Relaxed structures from a DFT study of Al(CH3CH(CH2)CH3)F2 adsorbed on Al/Ir-terminated IrAl(110)

They can include metastable forms and reference structures, such as a clean host or a free molecule. Learned potentials proposed many of the starting structures, and made any amorphous part.

A slab (Al33C4F2H9Ir32), relaxed in rev-vdW-DF2 with the first 32 atoms held:
80
Lattice="10.4141 0 0 -3.4714 9.8185 0 0 0 25" pbc="T T F"
Ir 0.868 1.227 6
Al 3.471 1.227 6
Ir 6.075 1.227 6
Al 8.678 1.227 6
Al 0 3.682 6
Ir 2.603 3.682 6
Al 5.207 3.682 6
Ir 7.81 3.682 6
Ir -0.868 6.136 6
Al 1.736 6.136 6
Ir 4.339 6.136 6
Al 6.943 6.136 6
Al -1.736 8.591 6
Ir 0.868 8.591 6
Al 3.471 8.591 6
Ir 6.075 8.591 6
Al 0 0 8.126
Ir 2.603 0 8.126
Al 5.207 0 8.126
Ir 7.81 0 8.126
Ir -0.868 2.455 8.126
Al 1.736 2.455 8.126
Ir 4.339 2.455 8.126
Al 6.943 2.455 8.126
Al -1.736 4.909 8.126
Ir 0.868 4.909 8.126
Al 3.471 4.909 8.126
Ir 6.075 4.909 8.126
Ir -2.603 7.364 8.126
Al 0 7.364 8.126
Ir 2.603 7.364 8.126
Al 5.207 7.364 8.126
Ir 0.869 1.228 10.194
Ir 6.074 1.228 10.197
Ir 2.604 3.681 10.189
Ir 7.81 3.68 10.204
Ir -0.88 6.146 10.209
Ir 4.34 6.136 10.195
Ir 0.869 8.592 10.206
Ir 6.092 8.579 10.191
Al 3.476 1.231 10.267
Al 8.678 1.221 10.263
Al -0.013 3.689 10.268
Al 5.205 3.676 10.266
Al 1.726 6.146 10.27
Al 6.948 6.121 10.284
Al -1.72 8.591 10.284
Al 3.478 8.593 10.261
Ir 0.851 4.917 12.249
Ir 2.621 0.021 12.269
Ir 9.537 2.448 12.267
Ir 4.334 2.46 12.277
Ir 6.064 4.884 12.268
Ir -2.602 7.363 12.331
Ir 2.613 7.378 12.267
Ir 4.342 9.813 12.264
Al 5.218 0.011 12.52
Al 6.939 2.441 12.519
Al 1.73 2.467 12.499
Al 3.458 4.912 12.496
Al 5.228 7.369 12.504
Al 6.941 9.799 12.487
Al 8.672 4.872 12.785
Al 0.038 7.378 12.767
F -0.228 7.333 14.634
F -1.794 5.157 14.653
Al -2.032 6.98 14.727
H 6.249 9.399 15.143
H 1.873 0.001 15.421
C 6.188 9.442 16.245
H 9.474 0.674 16.518
C 7.712 7.434 16.517
H 5.308 8.848 16.54
C -1.746 9.789 16.517
H 6.801 6.838 16.709
H 1.581 1.009 16.854
C -2.944 8.909 16.884
H -0.813 9.41 16.963
H -1.923 7.009 17.18
H -3.077 8.972 17.982

A slab (Al33C4F2H9Ir32), relaxed in rev-vdW-DF2 with the first 32 atoms held:
80
Lattice="10.4141 0 0 -3.4714 9.8185 0 0 0 25" pbc="T T F"
Ir 0.868 1.227 6
Al 3.471 1.227 6
Ir 6.075 1.227 6
Al 8.678 1.227 6
Al 0 3.682 6
Ir 2.603 3.682 6
Al 5.207 3.682 6
Ir 7.81 3.682 6
Ir -0.868 6.136 6
Al 1.736 6.136 6
Ir 4.339 6.136 6
Al 6.943 6.136 6
Al -1.736 8.591 6
Ir 0.868 8.591 6
Al 3.471 8.591 6
Ir 6.075 8.591 6
Al 0 0 8.126
Ir 2.603 0 8.126
Al 5.207 0 8.126
Ir 7.81 0 8.126
Ir -0.868 2.455 8.126
Al 1.736 2.455 8.126
Ir 4.339 2.455 8.126
Al 6.943 2.455 8.126
Al -1.736 4.909 8.126
Ir 0.868 4.909 8.126
Al 3.471 4.909 8.126
Ir 6.075 4.909 8.126
Ir -2.603 7.364 8.126
Al 0 7.364 8.126
Ir 2.603 7.364 8.126
Al 5.207 7.364 8.126
Ir 0.868 1.228 10.19
Ir 6.074 1.224 10.205
Ir 2.603 3.682 10.197
Ir 7.799 3.69 10.204
Ir -0.865 6.138 10.203
Ir 4.355 6.126 10.19
Ir 0.868 8.591 10.198
Ir 6.075 8.592 10.195
Al 3.469 1.222 10.268
Al 8.667 1.235 10.273
Al -0.012 3.692 10.271
Al 5.21 3.665 10.276
Al 1.741 6.138 10.267
Al 6.961 6.139 10.277
Al -1.731 8.595 10.266
Al 3.471 8.585 10.263
Ir 2.595 0.002 12.276
Ir 4.33 2.435 12.268
Ir 9.529 2.473 12.255
Ir 0.868 4.919 12.273
Ir 6.082 4.901 12.309
Ir -2.583 7.38 12.266
Ir 2.61 7.364 12.267
Ir 4.328 9.807 12.269
Al 10.405 0.013 12.496
Al 1.722 2.455 12.494
Al 3.491 4.924 12.503
Al 5.209 7.338 12.499
Al 0.01 7.369 12.521
Al 1.728 9.807 12.518
Al 6.945 2.413 12.779
Al -1.705 4.928 12.806
F 6.87 2.695 14.659
Al 6.595 4.505 14.702
F 8.382 4.898 14.688
H 3.757 5.434 15.147
H 4.107 2.957 15.325
H 2.547 3.433 16.035
C 3.639 3.534 16.143
C 4.065 5.004 16.128
C 5.592 5.149 16.259
H 5.86 6.213 16.393
H 3.932 3.057 17.093
H 2.227 5.718 17.071
H 5.936 4.629 17.173
C 3.318 5.801 17.201
H 3.586 6.867 17.161
H 3.571 5.426 18.206

A slab (Al33C4F2H9Ir32), relaxed in rev-vdW-DF2 with the first 32 atoms held:
80
Lattice="10.4141 0 0 -3.4714 9.8185 0 0 0 25" pbc="T T F"
Ir 0.868 1.227 6
Al 3.471 1.227 6
Ir 6.075 1.227 6
Al 8.678 1.227 6
Al 0 3.682 6
Ir 2.603 3.682 6
Al 5.207 3.682 6
Ir 7.81 3.682 6
Ir -0.868 6.136 6
Al 1.736 6.136 6
Ir 4.339 6.136 6
Al 6.943 6.136 6
Al -1.736 8.591 6
Ir 0.868 8.591 6
Al 3.471 8.591 6
Ir 6.075 8.591 6
Al 0 0 8.126
Ir 2.603 0 8.126
Al 5.207 0 8.126
Ir 7.81 0 8.126
Ir -0.868 2.455 8.126
Al 1.736 2.455 8.126
Ir 4.339 2.455 8.126
Al 6.943 2.455 8.126
Al -1.736 4.909 8.126
Ir 0.868 4.909 8.126
Al 3.471 4.909 8.126
Ir 6.075 4.909 8.126
Ir -2.603 7.364 8.126
Al 0 7.364 8.126
Ir 2.603 7.364 8.126
Al 5.207 7.364 8.126
Ir 0.869 1.228 10.195
Ir 6.065 1.234 10.188
Al 8.68 1.224 10.245
Ir 2.61 3.68 10.192
Ir 7.774 3.708 10.223
Ir -0.879 6.146 10.196
Al 1.734 6.132 10.248
Ir 4.386 6.114 10.244
Ir 0.866 8.593 10.193
Ir 6.085 8.576 10.21
Al 3.464 1.219 10.257
Al 0 3.684 10.27
Al 5.205 3.683 10.313
Al 6.936 6.135 10.334
Al -1.729 8.604 10.257
Al 3.474 8.584 10.274
Ir 7.811 0.031 12.25
Ir 4.296 2.408 12.27
Ir 9.537 2.43 12.255
Ir 0.884 4.921 12.266
Ir 2.565 7.337 12.256
Ir -2.595 7.363 12.332
Ir -0.872 9.814 12.272
Al -1.675 4.898 12.442
Al 6.93 2.425 12.462
Al 1.705 2.452 12.521
Al 3.466 4.901 12.452
Ir 6.101 4.858 12.543
Al 1.739 9.789 12.51
Al 6.94 9.795 12.533
Al -0.023 7.356 12.568
Al 5.099 7.447 12.684
Al 6.938 6.489 14.44
F 5.355 7.361 14.575
H 6.733 2.389 14.671
H 4.82 4.09 14.743
C 5.878 4.388 14.763
H 8.709 3.951 15.001
C 6.672 3.228 15.405
H 5.831 5.185 15.546
C 8.097 3.561 15.832
F 7.704 6.597 15.919
H 8.606 2.654 16.194
H 4.874 2.329 16.27
C 5.871 2.67 16.588
H 8.104 4.314 16.633
H 6.396 1.818 17.046
H 5.741 3.443 17.362

A slab (Al33C4F2H9Ir32), relaxed in rev-vdW-DF2 with the first 32 atoms held:
80
Lattice="10.4141 0 0 -3.4714 9.8185 0 0 0 25" pbc="T T F"
Ir 0.868 1.227 6
Al 3.471 1.227 6
Ir 6.075 1.227 6
Al 8.678 1.227 6
Al 0 3.682 6
Ir 2.603 3.682 6
Al 5.207 3.682 6
Ir 7.81 3.682 6
Ir -0.868 6.136 6
Al 1.736 6.136 6
Ir 4.339 6.136 6
Al 6.943 6.136 6
Al -1.736 8.591 6
Ir 0.868 8.591 6
Al 3.471 8.591 6
Ir 6.075 8.591 6
Al 0 0 8.126
Ir 2.603 0 8.126
Al 5.207 0 8.126
Ir 7.81 0 8.126
Ir -0.868 2.455 8.126
Al 1.736 2.455 8.126
Ir 4.339 2.455 8.126
Al 6.943 2.455 8.126
Al -1.736 4.909 8.126
Ir 0.868 4.909 8.126
Al 3.471 4.909 8.126
Ir 6.075 4.909 8.126
Ir -2.603 7.364 8.126
Al 0 7.364 8.126
Ir 2.603 7.364 8.126
Al 5.207 7.364 8.126
Ir 0.869 1.229 10.204
Ir 6.074 1.228 10.189
Ir 2.605 3.682 10.197
Ir 7.81 3.682 10.194
Ir -0.885 6.149 10.191
Ir 4.338 6.135 10.205
Ir 0.867 8.592 10.195
Ir 6.088 8.582 10.209
Al 3.474 1.233 10.267
Al 8.691 1.22 10.269
Al 0.001 3.688 10.262
Al 5.202 3.678 10.267
Al 1.73 6.135 10.262
Al 6.927 6.137 10.285
Al -1.741 8.606 10.284
Al 3.482 8.582 10.27
Ir 4.355 9.808 12.25
Ir 2.615 0.025 12.268
Ir -0.858 2.463 12.266
Ir 4.346 2.45 12.276
Ir 0.865 4.914 12.264
Ir 6.057 4.888 12.268
Ir -2.603 7.366 12.331
Ir 2.598 7.35 12.268
Al 6.949 2.441 12.498
Al 1.741 2.468 12.518
Al -1.735 4.929 12.487
Al 3.461 4.9 12.52
Al -0.018 7.359 12.502
Al 1.749 9.816 12.497
Al 0.004 0.038 12.779
Al 5.173 7.348 12.777
F 5.452 7.389 14.643
F 6.998 9.581 14.647
Al 7.253 7.761 14.729
H -0.852 5.498 15.149
H 7.023 4.895 15.419
C -0.791 5.466 16.251
H -0.519 4.437 16.531
C 7.175 4.923 16.515
H 0.034 6.133 16.547
C -2.474 7.344 16.521
H -1.615 8.011 16.719
H 7.404 3.896 16.837
C 8.3 5.893 16.886
H 6.217 5.22 16.97
H 7.126 7.703 17.181
H -1.98 5.839 17.984

A slab (Al33C4F2H9Ir32), relaxed in rev-vdW-DF2 with the first 32 atoms held:
80
Lattice="10.4141 0 0 -3.4714 9.8185 0 0 0 25" pbc="T T F"
Ir 0.868 1.227 6
Al 3.471 1.227 6
Ir 6.075 1.227 6
Al 8.678 1.227 6
Al 0 3.682 6
Ir 2.603 3.682 6
Al 5.207 3.682 6
Ir 7.81 3.682 6
Ir -0.868 6.136 6
Al 1.736 6.136 6
Ir 4.339 6.136 6
Al 6.943 6.136 6
Al -1.736 8.591 6
Ir 0.868 8.591 6
Al 3.471 8.591 6
Ir 6.075 8.591 6
Al 0 0 8.126
Ir 2.603 0 8.126
Al 5.207 0 8.126
Ir 7.81 0 8.126
Ir -0.868 2.455 8.126
Al 1.736 2.455 8.126
Ir 4.339 2.455 8.126
Al 6.943 2.455 8.126
Al -1.736 4.909 8.126
Ir 0.868 4.909 8.126
Al 3.471 4.909 8.126
Ir 6.075 4.909 8.126
Ir -2.603 7.364 8.126
Al 0 7.364 8.126
Ir 2.603 7.364 8.126
Al 5.207 7.364 8.126
Ir 0.867 1.226 10.204
Ir 6.075 1.227 10.189
Ir 2.591 3.691 10.209
Ir 7.811 3.681 10.195
Ir -0.851 6.124 10.191
Ir 4.34 6.138 10.206
Ir 0.869 8.591 10.194
Ir 6.074 8.591 10.197
Al 3.459 1.235 10.268
Al 8.677 1.222 10.266
Al 0.005 3.667 10.284
Al 5.197 3.691 10.271
Al 1.751 6.136 10.284
Al 6.949 6.139 10.261
Al -1.736 8.585 10.263
Al 3.476 8.595 10.267
Ir 4.322 2.463 12.25
Ir 7.805 0.005 12.277
Ir 9.535 2.43 12.268
Ir 0.869 4.908 12.331
Ir 6.084 4.924 12.267
Ir -2.601 7.359 12.264
Ir 2.621 7.385 12.268
Ir -0.877 9.812 12.267
Al 5.202 0.013 12.498
Al 6.929 2.458 12.496
Al -1.715 4.915 12.504
Al -0.002 7.345 12.487
Al 5.217 7.375 12.52
Al 6.939 9.805 12.519
Al 1.729 2.418 12.785
Al 3.508 4.924 12.768
F 3.242 4.881 14.634
F 1.677 2.703 14.653
Al 1.438 4.526 14.727
H -0.756 6.897 15.149
H 1.809 7.379 15.398
C -0.804 6.946 16.252
C 0.774 4.979 16.52
C 1.67 7.356 16.495
H -1.013 7.993 16.521
H -1.665 6.332 16.562
H -0.12 4.362 16.726
H 1.501 8.394 16.822
C 0.498 6.45 16.88
H 2.616 7.007 16.938
H 1.57 4.578 17.178
H 0.375 6.516 17.979
